Relaxed structures from a DFT study of these cases:
- tetrakis(dimethylamido)hafnium adsorbed on a full inhibitor layer of trichloro(propyl)silane (bound by Si(nPr)Cl3 → SiC3H7Cl2* + Cl*; 2.0 per nm²) on bare Cu(111)
- the reaction Hf(NMe2)4 → C8H23HfN4* + H* (by C-H scission; Hf(NMe2)4 = tetrakis(dimethylamido)hafnium) at a full inhibitor layer of trichloro(propyl)silane (bound by Si(nPr)Cl3 → SiC3H7Cl2* + Cl*; 2.0 per nm²) on bare Cu(111)
- the reaction Hf(NMe2)4 → Hf(NMe2)3* + NMe2* (Hf(NMe2)4 = tetrakis(dimethylamido)hafnium) at a full inhibitor layer of trichloro(propyl)silane (bound by Si(nPr)Cl3 → SiC3H7Cl2* + Cl*; 2.0 per nm²) on bare Cu(111)
- the reaction [Cl]* + Hf(NMe2)4 → NMe2* + [Cl]Hf(NMe2)3 (Hf(NMe2)4 = tetrakis(dimethylamido)hafnium) at a full inhibitor layer of trichloro(propyl)silane (bound by Si(nPr)Cl3 → SiC3H7Cl2* + Cl*; 2.0 per nm²) on bare Cu(111)
- tetrakis(dimethylamido)hafnium adsorbed on a full inhibitor layer of trichloro(propyl)silane (bound by Si(nPr)Cl3 → SiC3H7Cl2* + Cl*; 2.0 per nm²), less one molecule per cell, on bare Cu(111)
- the reaction Hf(NMe2)4 → C8H23HfN4* + H* (by C-H scission; Hf(NMe2)4 = tetrakis(dimethylamido)hafnium) at a full inhibitor layer of trichloro(propyl)silane (bound by Si(nPr)Cl3 → SiC3H7Cl2* + Cl*; 2.0 per nm²), less one molecule per cell, on bare Cu(111)

They can include metastable forms and reference structures, such as a clean host or a free molecule. Learned potentials proposed many of the starting structures, and made any amorphous part.

A slab (C9Cl9Cu108H21Si3), relaxed in r2SCAN+rVV10 with the first 54 atoms held:
150
Lattice="13.0813 0 0 -6.5407 11.3288 0 0 0 25" pbc="T T F"
Cu 2.907 0 6
Cu 7.267 0 6
Cu 11.628 0 6
Cu 0.727 1.259 6
Cu 5.087 1.259 6
Cu 9.448 1.259 6
Cu -1.454 2.518 6
Cu 2.907 2.518 6
Cu 7.267 2.518 6
Cu 0.727 3.776 6
Cu 5.087 3.776 6
Cu 9.448 3.776 6
Cu -1.454 5.035 6
Cu 2.907 5.035 6
Cu 7.267 5.035 6
Cu -3.634 6.294 6
Cu 0.727 6.294 6
Cu 5.087 6.294 6
Cu -1.454 7.553 6
Cu 2.907 7.553 6
Cu 7.267 7.553 6
Cu -3.634 8.811 6
Cu 0.727 8.811 6
Cu 5.087 8.811 6
Cu -5.814 10.07 6
Cu -1.453 10.07 6
Cu 2.907 10.07 6
Cu 1.454 0 8.056
Cu 5.814 0 8.056
Cu 10.174 0 8.056
Cu -0.727 1.259 8.056
Cu 3.634 1.259 8.056
Cu 7.994 1.259 8.056
Cu 1.454 2.518 8.056
Cu 5.814 2.518 8.056
Cu 10.174 2.518 8.056
Cu -0.727 3.776 8.056
Cu 3.634 3.776 8.056
Cu 7.994 3.776 8.056
Cu -2.907 5.035 8.056
Cu 1.454 5.035 8.056
Cu 5.814 5.035 8.056
Cu -0.727 6.294 8.056
Cu 3.634 6.294 8.056
Cu 7.994 6.294 8.056
Cu -2.907 7.553 8.056
Cu 1.454 7.553 8.056
Cu 5.814 7.553 8.056
Cu -5.087 8.811 8.056
Cu -0.727 8.811 8.056
Cu 3.634 8.811 8.056
Cu -2.907 10.07 8.056
Cu 1.454 10.07 8.056
Cu 5.814 10.07 8.056
Cu 4.366 2.513 10.034
Cu 6.537 8.792 10.046
Cu 2.175 1.248 10.081
Cu 6.535 1.238 10.132
Cu 10.913 1.244 10.137
Cu -0.009 2.507 10.108
Cu 8.713 2.498 10.061
Cu 2.16 3.762 10.114
Cu 6.535 3.767 10.102
Cu 10.883 3.763 10.115
Cu -0.016 5.013 10.096
Cu 4.354 5.015 10.097
Cu 8.709 5.035 10.085
Cu 2.175 6.279 10.085
Cu 6.542 6.274 10.11
Cu -4.352 7.543 10.131
Cu 4.361 7.547 10.087
Cu -0.011 7.555 10.127
Cu -2.183 8.797 10.094
Cu 2.176 8.801 10.105
Cu -4.362 10.051 10.122
Cu -0.013 10.055 10.118
Cu 4.343 10.063 10.131
Cu -2.189 11.32 10.116
Cu 2.168 11.302 10.095
Cu 6.519 11.309 10.11
Cu -2.182 6.272 10.155
Cu 0.729 1.224 12.099
Cu 9.431 1.258 12.081
Cu 2.952 2.516 12.081
Cu 7.256 2.508 12.13
Cu 5.072 3.763 12.131
Cu 9.368 3.758 12.104
Cu 2.916 5.04 12.137
Cu 0.749 6.28 12.097
Cu 5.084 6.268 12.117
Cu 2.933 7.508 12.112
Cu 7.249 7.526 12.117
Cu 5.116 8.769 12.115
Cu 7.245 10.019 12.105
Cu -1.476 10.111 12.129
Cu -3.678 11.324 12.148
Cu 7.233 0.046 12.171
Cu 5.042 1.297 12.156
Cu 11.594 2.479 12.162
Cu 0.79 3.757 12.162
Cu -1.455 5.026 12.175
Cu 7.243 5.012 12.193
Cu 9.422 6.254 12.189
Cu -1.444 7.525 12.172
Cu -3.67 8.784 12.17
Cu 0.737 8.757 12.163
Cu 2.934 10.048 12.163
Cu 5.088 11.31 12.231
Cl -0.625 3.65 14.009
Cl -2.144 8.917 14.005
Cl 1.408 10.081 13.992
Si 3.753 2.064 14.234
Si 8.631 4.217 14.252
Si 5.603 9.13 14.303
Cl 2.075 0.8 14.739
H -5.089 9.409 14.691
H 9.924 2.262 14.827
Cl 5.042 11.151 14.808
H 5.246 0.271 14.883
Cl 6.67 4.791 14.88
Cl -3.341 5.896 14.923
H 6.053 1.822 15.024
H 7.45 7.792 15.079
Cl 3.248 3.873 15.178
C 7.207 8.855 15.223
C 5.122 1.294 15.262
H 8.26 2.083 15.332
Cl 4.183 7.96 15.308
C 9.114 2.774 15.36
C 7.237 9.217 16.708
C 4.893 1.265 16.775
C 9.546 3.063 16.8
H 10.438 3.696 16.783
H -3.706 9.562 16.781
H 6.962 10.269 16.83
H 3.892 0.882 16.993
H -0.663 10.692 17.111
H 9.857 2.112 17.246
H 4.925 2.286 17.167
H -4.179 7.924 17.229
H 6.484 8.631 17.244
H 6.947 0.753 17.267
H 8.228 4.714 17.329
C -4.463 8.976 17.309
C 5.935 0.393 17.468
H 7.548 3.121 17.655
C 8.472 3.705 17.669
H -4.435 9.258 18.363
H 5.789 0.386 18.551
H 8.808 3.777 18.704

A slab (C17Cl9Cu108H45HfN4Si3), relaxed in r2SCAN+rVV10 with the first 54 atoms held:
187
Lattice="13.0813 0 0 -6.5407 11.3288 0 0 0 30" pbc="T T F"
Cu 2.907 0 6
Cu 7.267 0 6
Cu 11.628 0 6
Cu 0.727 1.259 6
Cu 5.087 1.259 6
Cu 9.448 1.259 6
Cu -1.454 2.518 6
Cu 2.907 2.518 6
Cu 7.267 2.518 6
Cu 0.727 3.776 6
Cu 5.087 3.776 6
Cu 9.448 3.776 6
Cu -1.454 5.035 6
Cu 2.907 5.035 6
Cu 7.267 5.035 6
Cu -3.634 6.294 6
Cu 0.727 6.294 6
Cu 5.087 6.294 6
Cu -1.454 7.553 6
Cu 2.907 7.553 6
Cu 7.267 7.553 6
Cu -3.634 8.811 6
Cu 0.727 8.811 6
Cu 5.087 8.811 6
Cu -5.814 10.07 6
Cu -1.453 10.07 6
Cu 2.907 10.07 6
Cu 1.454 0 8.056
Cu 5.814 0 8.056
Cu 10.174 0 8.056
Cu -0.727 1.259 8.056
Cu 3.634 1.259 8.056
Cu 7.994 1.259 8.056
Cu 1.454 2.518 8.056
Cu 5.814 2.518 8.056
Cu 10.174 2.518 8.056
Cu -0.727 3.776 8.056
Cu 3.634 3.776 8.056
Cu 7.994 3.776 8.056
Cu -2.907 5.035 8.056
Cu 1.454 5.035 8.056
Cu 5.814 5.035 8.056
Cu -0.727 6.294 8.056
Cu 3.634 6.294 8.056
Cu 7.994 6.294 8.056
Cu -2.907 7.553 8.056
Cu 1.454 7.553 8.056
Cu 5.814 7.553 8.056
Cu -5.087 8.811 8.056
Cu -0.727 8.811 8.056
Cu 3.634 8.811 8.056
Cu -2.907 10.07 8.056
Cu 1.454 10.07 8.056
Cu 5.814 10.07 8.056
Cu 13.075 0.002 10.118
Cu 2.176 1.248 10.072
Cu 6.536 1.246 10.078
Cu 10.891 1.244 10.094
Cu -0.011 2.504 10.117
Cu 4.344 2.519 10.11
Cu 8.704 2.482 10.102
Cu -2.168 3.77 10.113
Cu 2.161 3.763 10.122
Cu 6.524 3.751 10.109
Cu 4.354 5.029 10.086
Cu 8.721 5.044 10.093
Cu -2.199 6.277 10.119
Cu 2.164 6.274 10.11
Cu 6.519 6.282 10.081
Cu -0.001 7.531 10.096
Cu 4.364 7.538 10.119
Cu 8.734 7.517 10.129
Cu -2.192 8.811 10.099
Cu 2.17 8.798 10.082
Cu 6.535 8.797 10.084
Cu -4.375 10.046 10.089
Cu -0.01 10.072 10.105
Cu 4.369 10.058 10.111
Cu -2.188 11.311 10.095
Cu 2.182 11.319 10.087
Cu -0.028 5.034 10.179
Cu 9.386 3.728 12.041
Cu 5.074 1.23 12.077
Cu 2.902 2.471 12.147
Cu 11.622 2.513 12.119
Cu 5.08 3.754 12.14
Cu 2.861 5.018 12.112
Cu 7.265 5.019 12.074
Cu 7.271 7.524 12.096
Cu -1.448 7.601 12.068
Cu 2.901 7.575 12.105
Cu -3.638 8.804 12.147
Cu 0.725 8.83 12.114
Cu 2.892 10.034 12.101
Cu 7.274 10.048 12.115
Cu -3.64 11.29 12.099
Cu 0.741 11.326 12.136
Cu 5.102 11.279 12.142
Cu 0.769 1.228 12.161
Cu 9.409 1.226 12.163
Cu 7.232 2.499 12.18
Cu 0.699 3.771 12.185
Cu -1.482 5.059 12.246
Cu 0.719 6.327 12.201
Cu 5.1 6.306 12.155
Cu 5.09 8.802 12.182
Cu -1.464 10.071 12.179
Cu 9.428 6.267 12.309
N -2.569 5.561 13.862
Cl 10.914 1.203 14
Cl 4.234 5.106 13.979
H 9.463 3.715 14.136
Si 7.095 0.499 14.327
Si 1.283 1.707 14.32
H -1.664 7.451 14.266
Si 7.164 7.766 14.307
Cl 1.287 7.049 14.582
C 10.118 4.413 14.681
Cl 6.558 2.534 14.82
Cl 0.613 3.788 14.781
C -2.052 6.563 14.783
Cl 3.303 1.963 14.851
Cl 5.387 8.758 14.949
Cl -1.131 10.623 14.907
H -2.09 3.851 15.028
Cl -4.385 9.081 15.007
H 3.03 10.086 14.973
H 8.012 5.638 15.062
H 6.296 5.766 15.31
H -6.314 11.101 15.34
H -1.234 6.136 15.383
C 7.241 6.298 15.466
H -2.828 6.896 15.483
H 9.562 4.736 15.57
C 8.251 0.255 15.782
C 0.548 0.732 15.756
H 8.951 1.096 15.763
C 2.465 10.27 15.895
H -0.374 1.247 16.041
H 1.765 9.436 15.986
H 3.547 6.8 16.626
H 7.61 0.411 16.66
H 4.57 5.372 16.727
H -0.714 8.323 16.695
H -4.203 11.29 16.683
Hf 0.996 5.912 16.845
H 4.223 11.01 16.92
C 1.432 0.497 16.978
C 7.466 6.556 16.955
H 8.423 7.068 17.102
C 3.413 10.296 17.089
H -1.505 3.047 17.194
C 3.822 5.956 17.273
H 6.697 7.241 17.329
H 3.861 9.319 17.279
H 1.775 1.45 17.393
H 0.253 2.973 17.385
H 8.186 4.552 17.396
H 0.208 9.571 17.521
N 2.662 5.142 17.607
C -0.206 8.56 17.635
H 6.88 10.077 17.63
H 6.473 4.77 17.703
N -0.566 4.893 17.661
C -0.65 3.451 17.762
H -2.655 5.136 17.819
C 7.444 5.264 17.768
H 3.668 3.314 17.898
N 0.834 7.595 17.935
H 2.882 10.607 17.993
C -5.854 11.028 18.042
H 4.294 6.37 18.176
H -1.71 6.586 18.177
C -1.726 5.502 18.28
H 12.888 0.244 18.396
C 3.002 4.007 18.431
H -0.964 8.606 18.431
H 2.103 3.464 18.725
H -0.779 3.142 18.809
H 7.66 5.453 18.822
H -5.217 10.816 18.903
C 1.498 7.907 19.184
H 1.926 8.917 19.168
H 3.519 4.327 19.347
H -1.782 5.263 19.352
H 2.299 7.194 19.38
H 0.791 7.862 20.026

A slab (C17Cl9Cu108H45HfN4Si3), relaxed in r2SCAN+rVV10 with the first 54 atoms held:
187
Lattice="13.0813 0 0 -6.5407 11.3288 0 0 0 30" pbc="T T F"
Cu 2.907 0 6
Cu 7.267 0 6
Cu 11.628 0 6
Cu 0.727 1.259 6
Cu 5.087 1.259 6
Cu 9.448 1.259 6
Cu -1.454 2.518 6
Cu 2.907 2.518 6
Cu 7.267 2.518 6
Cu 0.727 3.776 6
Cu 5.087 3.776 6
Cu 9.448 3.776 6
Cu -1.454 5.035 6
Cu 2.907 5.035 6
Cu 7.267 5.035 6
Cu -3.634 6.294 6
Cu 0.727 6.294 6
Cu 5.087 6.294 6
Cu -1.454 7.553 6
Cu 2.907 7.553 6
Cu 7.267 7.553 6
Cu -3.634 8.811 6
Cu 0.727 8.811 6
Cu 5.087 8.811 6
Cu -5.814 10.07 6
Cu -1.453 10.07 6
Cu 2.907 10.07 6
Cu 1.454 0 8.056
Cu 5.814 0 8.056
Cu 10.174 0 8.056
Cu -0.727 1.259 8.056
Cu 3.634 1.259 8.056
Cu 7.994 1.259 8.056
Cu 1.454 2.518 8.056
Cu 5.814 2.518 8.056
Cu 10.174 2.518 8.056
Cu -0.727 3.776 8.056
Cu 3.634 3.776 8.056
Cu 7.994 3.776 8.056
Cu -2.907 5.035 8.056
Cu 1.454 5.035 8.056
Cu 5.814 5.035 8.056
Cu -0.727 6.294 8.056
Cu 3.634 6.294 8.056
Cu 7.994 6.294 8.056
Cu -2.907 7.553 8.056
Cu 1.454 7.553 8.056
Cu 5.814 7.553 8.056
Cu -5.087 8.811 8.056
Cu -0.727 8.811 8.056
Cu 3.634 8.811 8.056
Cu -2.907 10.07 8.056
Cu 1.454 10.07 8.056
Cu 5.814 10.07 8.056
Cu 13.074 0 10.118
Cu 6.537 1.245 10.087
Cu 10.891 1.245 10.096
Cu 2.179 1.251 10.077
Cu -0.009 2.507 10.122
Cu 4.347 2.518 10.114
Cu 8.702 2.481 10.107
Cu -2.17 3.77 10.116
Cu 2.164 3.763 10.135
Cu 6.526 3.751 10.113
Cu 4.355 5.028 10.094
Cu 8.722 5.044 10.097
Cu -2.198 6.28 10.123
Cu 2.17 6.272 10.112
Cu 6.518 6.284 10.089
Cu -0.003 7.536 10.097
Cu 4.364 7.538 10.127
Cu 8.735 7.519 10.127
Cu -2.193 8.81 10.105
Cu 2.169 8.797 10.09
Cu 6.531 8.801 10.085
Cu -4.377 10.046 10.092
Cu -0.006 10.072 10.113
Cu 4.366 10.057 10.117
Cu -2.187 11.311 10.097
Cu 2.181 11.317 10.095
Cu -0.027 5.026 10.168
Cu 9.382 3.727 12.045
Cu 5.077 1.225 12.082
Cu 11.62 2.518 12.119
Cu 5.079 3.761 12.144
Cu 2.865 5.03 12.134
Cu 7.264 5.023 12.08
Cu 7.274 7.535 12.096
Cu -1.441 7.603 12.08
Cu 2.895 7.571 12.118
Cu 0.728 8.822 12.132
Cu 2.889 10.032 12.111
Cu 7.274 10.05 12.122
Cu -3.635 11.285 12.1
Cu 5.098 11.277 12.142
Cu 0.767 1.225 12.156
Cu 9.409 1.223 12.169
Cu 2.915 2.471 12.152
Cu 7.23 2.502 12.19
Cu 0.703 3.78 12.202
Cu -1.477 5.064 12.24
Cu 0.719 6.326 12.166
Cu 5.104 6.308 12.17
Cu -3.633 8.804 12.153
Cu 5.085 8.803 12.19
Cu -1.459 10.07 12.173
Cu 0.742 11.323 12.162
Cu 9.424 6.267 12.299
N -2.575 5.563 13.845
Cl 10.943 1.216 13.997
Cl 4.226 5.143 14.01
H 9.493 3.695 14.119
H -1.679 7.462 14.238
Si 1.251 1.747 14.311
Si 7.196 7.883 14.293
Si 7.119 0.519 14.356
Cl 0.683 3.829 14.727
C 10.124 4.413 14.668
Cl 1.279 7.184 14.74
Cl 3.312 1.931 14.762
Cl 6.541 2.567 14.781
C -2.059 6.574 14.763
Cl 5.405 8.847 14.946
H -2.076 3.874 15.032
H 8.101 5.785 15.044
Cl -4.366 9.2 15.012
Cl -1.073 10.645 14.998
H 3.036 10.141 15.079
H 6.376 5.842 15.25
H -1.239 6.158 15.362
C 7.295 6.409 15.437
H -6.353 11.196 15.441
H 9.543 4.728 15.544
H -2.843 6.912 15.453
H 8.975 1.233 15.729
C 8.293 0.381 15.813
C 0.547 0.835 15.803
C 2.538 10.424 16.013
H -0.347 1.39 16.099
H 1.858 9.602 16.249
H 4.588 6.008 16.577
H 2.352 0.066 16.703
H 7.658 0.586 16.686
H 4.35 11.293 16.813
C 7.474 6.658 16.934
H 3.486 7.336 16.916
C 1.467 0.631 17.005
Hf 1.107 6.269 17.044
H -0.72 8.513 17.014
H 8.436 7.149 17.113
C 3.572 10.59 17.122
H -1.258 3.259 17.197
H 3.93 3.67 17.345
C 3.89 6.398 17.325
H 6.709 7.359 17.285
H 1.84 1.594 17.366
H 0.492 3.311 17.425
H 8.156 4.651 17.413
H 4.061 9.649 17.379
H 6.426 4.878 17.603
N 2.825 5.445 17.613
N -0.475 5.167 17.679
H -2.581 5.274 17.659
C 7.395 5.364 17.739
C -0.451 3.722 17.786
H 0.165 9.836 17.753
H 6.936 10.249 17.779
C -0.175 8.805 17.92
H 3.106 10.989 18.027
C 3.33 4.186 18.108
H -1.771 6.774 18.123
C -5.793 11.223 18.128
C -1.721 5.688 18.206
H 4.453 6.655 18.234
N 0.943 7.916 18.176
H 2.51 3.529 18.4
H -0.126 0.455 18.471
H -0.58 3.405 18.831
H 7.539 5.546 18.806
H -0.887 8.819 18.757
H 3.967 4.339 18.989
H -5.135 11.061 18.985
H 2.077 9.341 19.244
H -1.849 5.422 19.265
C 1.701 8.315 19.343
H 2.551 7.65 19.496
H 1.077 8.28 20.247

A slab (C9Cl9Cu108H21Si3), relaxed in r2SCAN+rVV10 with the first 54 atoms held:
150
Lattice="13.0813 0 0 -6.5407 11.3288 0 0 0 25" pbc="T T F"
Cu 2.907 0 6
Cu 7.267 0 6
Cu 11.628 0 6
Cu 0.727 1.259 6
Cu 5.087 1.259 6
Cu 9.448 1.259 6
Cu -1.454 2.518 6
Cu 2.907 2.518 6
Cu 7.267 2.518 6
Cu 0.727 3.776 6
Cu 5.087 3.776 6
Cu 9.448 3.776 6
Cu -1.454 5.035 6
Cu 2.907 5.035 6
Cu 7.267 5.035 6
Cu -3.634 6.294 6
Cu 0.727 6.294 6
Cu 5.087 6.294 6
Cu -1.454 7.553 6
Cu 2.907 7.553 6
Cu 7.267 7.553 6
Cu -3.634 8.811 6
Cu 0.727 8.811 6
Cu 5.087 8.811 6
Cu -5.814 10.07 6
Cu -1.453 10.07 6
Cu 2.907 10.07 6
Cu 1.454 0 8.056
Cu 5.814 0 8.056
Cu 10.174 0 8.056
Cu -0.727 1.259 8.056
Cu 3.634 1.259 8.056
Cu 7.994 1.259 8.056
Cu 1.454 2.518 8.056
Cu 5.814 2.518 8.056
Cu 10.174 2.518 8.056
Cu -0.727 3.776 8.056
Cu 3.634 3.776 8.056
Cu 7.994 3.776 8.056
Cu -2.907 5.035 8.056
Cu 1.454 5.035 8.056
Cu 5.814 5.035 8.056
Cu -0.727 6.294 8.056
Cu 3.634 6.294 8.056
Cu 7.994 6.294 8.056
Cu -2.907 7.553 8.056
Cu 1.454 7.553 8.056
Cu 5.814 7.553 8.056
Cu -5.087 8.811 8.056
Cu -0.727 8.811 8.056
Cu 3.634 8.811 8.056
Cu -2.907 10.07 8.056
Cu 1.454 10.07 8.056
Cu 5.814 10.07 8.056
Cu 8.715 0.003 10.102
Cu 2.176 1.246 10.07
Cu 10.897 1.248 10.099
Cu 6.532 1.263 10.076
Cu -0.018 2.514 10.098
Cu 4.368 2.507 10.119
Cu 8.711 2.489 10.12
Cu -2.167 3.76 10.116
Cu 2.176 3.779 10.101
Cu 6.529 3.752 10.121
Cu -0.011 5.039 10.075
Cu 4.356 5.025 10.098
Cu 8.717 5.023 10.069
Cu -2.173 6.283 10.12
Cu 2.171 6.266 10.12
Cu 6.522 6.29 10.097
Cu -0.012 7.529 10.122
Cu 4.372 7.536 10.115
Cu 8.716 7.555 10.102
Cu -2.185 8.801 10.099
Cu 2.176 8.799 10.07
Cu 6.531 8.816 10.074
Cu -4.371 10.042 10.121
Cu -0.019 10.066 10.097
Cu 4.367 10.06 10.119
Cu -2.168 11.312 10.116
Cu 6.529 11.305 10.122
Cu 2.89 0.01 12.086
Cu 7.242 0.014 12.127
Cu 0.746 1.26 12.086
Cu 2.88 2.491 12.088
Cu 0.705 3.79 12.125
Cu 9.433 3.787 12.085
Cu 7.287 5.036 12.085
Cu 9.42 6.268 12.091
Cu 2.891 7.563 12.086
Cu 7.244 7.567 12.125
Cu 0.746 8.813 12.086
Cu 2.879 10.044 12.09
Cu 5.085 1.241 12.189
Cu 9.43 1.234 12.167
Cu -1.442 2.514 12.168
Cu 7.268 2.508 12.205
Cu 5.091 3.742 12.156
Cu -1.455 5.019 12.193
Cu 2.891 5.012 12.166
Cu 0.727 6.28 12.202
Cu 5.098 6.292 12.167
Cu -1.449 7.518 12.158
Cu -3.652 8.787 12.167
Cu 5.086 8.794 12.186
Cu -1.443 10.067 12.168
Cu 7.267 10.057 12.207
Cu 5.091 11.293 12.158
Cl 10.926 1.218 14.03
Cl 4.395 5 14.031
Cl -2.155 8.771 14.03
Si 6.661 0.922 14.212
Si 0.139 4.721 14.21
Si 6.651 8.492 14.212
Cl 4.671 1.149 14.934
Cl 7.538 2.766 14.857
Cl -1.853 4.929 14.932
Cl 1.004 6.564 14.866
Cl 4.662 8.704 14.941
Cl -5.558 10.33 14.876
H 0.468 2.462 15.018
H 1.978 3.362 15.007
H 7.037 6.22 14.986
H 8.507 7.184 15.036
H 0.455 9.993 15.027
H 1.956 10.909 15.044
C 0.924 3.417 15.31
C 7.442 7.189 15.308
C 0.895 10.954 15.326
C 0.813 3.623 16.82
C 7.278 7.36 16.818
C 0.749 11.159 16.834
H 7.729 0.791 17.119
H -0.241 3.674 17.106
H 1.261 4.582 17.095
H 6.214 7.347 17.073
H 7.662 8.338 17.123
H -0.311 11.208 17.096
H 1.057 1.527 17.322
H 2.563 2.444 17.324
H 7.614 5.273 17.298
H 0.982 9.065 17.345
H 9.073 6.263 17.351
H 2.489 9.981 17.375
C 1.502 2.492 17.577
C 8.004 6.255 17.577
C 1.423 10.03 17.607
H 1.417 2.628 18.657
H 7.887 6.372 18.656
H 1.316 10.169 18.684

A slab (C11Cl8Cu108H27NSi3), relaxed in r2SCAN+rVV10 with the first 54 atoms held:
158
Lattice="13.0813 0 0 -6.5407 11.3288 0 0 0 30" pbc="T T F"
Cu 2.907 0 6
Cu 7.267 0 6
Cu 11.628 0 6
Cu 0.727 1.259 6
Cu 5.087 1.259 6
Cu 9.448 1.259 6
Cu -1.454 2.518 6
Cu 2.907 2.518 6
Cu 7.267 2.518 6
Cu 0.727 3.776 6
Cu 5.087 3.776 6
Cu 9.448 3.776 6
Cu -1.454 5.035 6
Cu 2.907 5.035 6
Cu 7.267 5.035 6
Cu -3.634 6.294 6
Cu 0.727 6.294 6
Cu 5.087 6.294 6
Cu -1.454 7.553 6
Cu 2.907 7.553 6
Cu 7.267 7.553 6
Cu -3.634 8.811 6
Cu 0.727 8.811 6
Cu 5.087 8.811 6
Cu -5.814 10.07 6
Cu -1.453 10.07 6
Cu 2.907 10.07 6
Cu 1.454 0 8.056
Cu 5.814 0 8.056
Cu 10.174 0 8.056
Cu -0.727 1.259 8.056
Cu 3.634 1.259 8.056
Cu 7.994 1.259 8.056
Cu 1.454 2.518 8.056
Cu 5.814 2.518 8.056
Cu 10.174 2.518 8.056
Cu -0.727 3.776 8.056
Cu 3.634 3.776 8.056
Cu 7.994 3.776 8.056
Cu -2.907 5.035 8.056
Cu 1.454 5.035 8.056
Cu 5.814 5.035 8.056
Cu -0.727 6.294 8.056
Cu 3.634 6.294 8.056
Cu 7.994 6.294 8.056
Cu -2.907 7.553 8.056
Cu 1.454 7.553 8.056
Cu 5.814 7.553 8.056
Cu -5.087 8.811 8.056
Cu -0.727 8.811 8.056
Cu 3.634 8.811 8.056
Cu -2.907 10.07 8.056
Cu 1.454 10.07 8.056
Cu 5.814 10.07 8.056
Cu 13.072 0.002 10.071
Cu 2.17 1.244 10.09
Cu 10.9 1.231 10.096
Cu 6.534 1.264 10.089
Cu 0.007 2.501 10.095
Cu 4.376 2.509 10.136
Cu 8.728 2.525 10.142
Cu 2.181 3.776 10.076
Cu 6.539 3.755 10.122
Cu 10.896 3.772 10.107
Cu -0.025 5.028 10.147
Cu 4.348 5.021 10.114
Cu 8.713 5.004 10.122
Cu -2.168 6.279 10.113
Cu 2.163 6.292 10.077
Cu 6.53 6.264 10.086
Cu -0.009 7.527 10.124
Cu 4.352 7.518 10.134
Cu -4.359 7.552 10.081
Cu -2.185 8.801 10.1
Cu 2.182 8.786 10.098
Cu 6.524 8.804 10.064
Cu -4.376 10.053 10.104
Cu -0.019 10.058 10.089
Cu 4.359 10.065 10.091
Cu -2.17 11.316 10.118
Cu 2.16 11.317 10.079
Cu 2.889 0.01 12.088
Cu 9.47 1.199 12.102
Cu 11.663 2.442 12.063
Cu 2.896 2.516 12.099
Cu 0.733 3.731 12.11
Cu 2.845 5.042 12.126
Cu 7.31 5.018 12.138
Cu 9.413 6.332 12.053
Cu -1.441 7.539 12.149
Cu 7.248 7.57 12.058
Cu 0.751 8.809 12.091
Cu 5.074 8.798 12.104
Cu 2.896 10.05 12.097
Cu 7.217 10.077 12.117
Cu 0.716 11.316 12.11
Cu 0.742 1.235 12.188
Cu 5.087 1.245 12.212
Cu 7.297 2.475 12.169
Cu 5.059 3.747 12.173
Cu 0.729 6.271 12.213
Cu 5.08 6.303 12.164
Cu 2.895 7.536 12.206
Cu -3.692 8.832 12.151
Cu -1.439 10.066 12.167
Cu 5.101 11.283 12.195
Cu 9.483 3.724 12.255
Cu -1.452 5.016 12.252
N 10.524 4.424 13.81
Cl 5.939 5.063 14.017
Cl -2.275 8.8 14.029
H -1.347 2.692 14.14
H 9.285 6.149 14.095
Si 2.239 5.931 14.234
Si 6.77 0.529 14.263
Si 6.459 10.654 14.255
C -1.875 3.478 14.7
C 9.841 5.39 14.673
H 6.353 8.3 14.81
Cl 4.794 1.076 14.871
H 3.542 3.972 14.94
Cl 3.384 7.586 14.944
Cl 7.866 2.213 14.958
Cl 0.313 6.496 14.965
H -5.091 8.915 14.96
Cl 4.525 11.149 15.017
Cl 1.08 0.91 15.071
H 0.221 9.569 15.075
H 1.819 3.78 15.199
C 6.946 9.125 15.232
H 1.811 10.297 15.167
H -1.127 3.993 15.316
C 2.658 4.476 15.345
H 9.104 4.889 15.315
H -2.526 5.93 15.307
H 10.493 2.972 15.362
C 0.753 10.47 15.403
C 6.788 9.162 16.75
C 2.854 4.785 16.828
H 3.711 5.454 16.945
C 0.569 10.687 16.904
H 6.665 7.01 16.98
H 5.741 9.352 17.004
H -0.496 10.801 17.128
H 7.594 0.292 17.207
H 1.984 5.324 17.215
H 8.297 7.658 17.153
H -5.714 9.995 17.161
H 3.962 2.976 17.274
C 7.244 7.848 17.376
H 0.676 8.581 17.414
H 2.226 2.835 17.548
H 2.221 9.421 17.512
C 3.081 3.511 17.635
C 1.149 9.523 17.701
H 7.126 7.861 18.461
H 3.229 3.735 18.693
H 1.005 9.666 18.773
